Relaxed crystal structures

NaFeO2 (Pna21), relaxed in HSE06:
{"group": "Pna2_1", "cell": {"a": 5.698, "b": 7.091, "c": 5.397}, "sites": [["Na", "4a", 0.0782, 0.1224, 0], ["Fe", "4a", 0.0682, 0.6268, 0.0129], ["O", "4a", 0.0437, 0.5879, 0.3535], ["O", "4a", 0.1153, 0.1627, 0.4323]]}

CaFeO2 (P-421m), relaxed in r2SCAN+U:
{"group": "P-42_1m", "cell": {"a": 5.507, "c": 3.379}, "sites": [["Ca", "2c", 0, 0.5, 0.4164], ["Fe", "2a", 0, 0, 0], ["O", "4e", 0.222, 0.722, 0.8883]]}

Fe2B2O5 (P-1), relaxed in r2SCAN+U:
{"group": "P-1", "cell": {"a": 3.265, "b": 6.134, "c": 9.395, "alpha": 104.11, "beta": 90.67, "gamma": 91.83}, "sites": [["Fe", "2i", 0.2373, 0.3636, 0.101], ["Fe", "2i", 0.2652, 0.7908, 0.6373], ["B", "2i", 0.3038, 0.3204, 0.6454], ["B", "2i", 0.3349, 0.8748, 0.1692], ["O", "2i", 0.2139, 0.0866, 0.1792], ["O", "2i", 0.2355, 0.2728, 0.4994], ["O", "2i", 0.2556, 0.5255, 0.7387], ["O", "2i", 0.262, 0.6904, 0.0571], ["O", "2i", 0.4408, 0.1419, 0.7032]]}
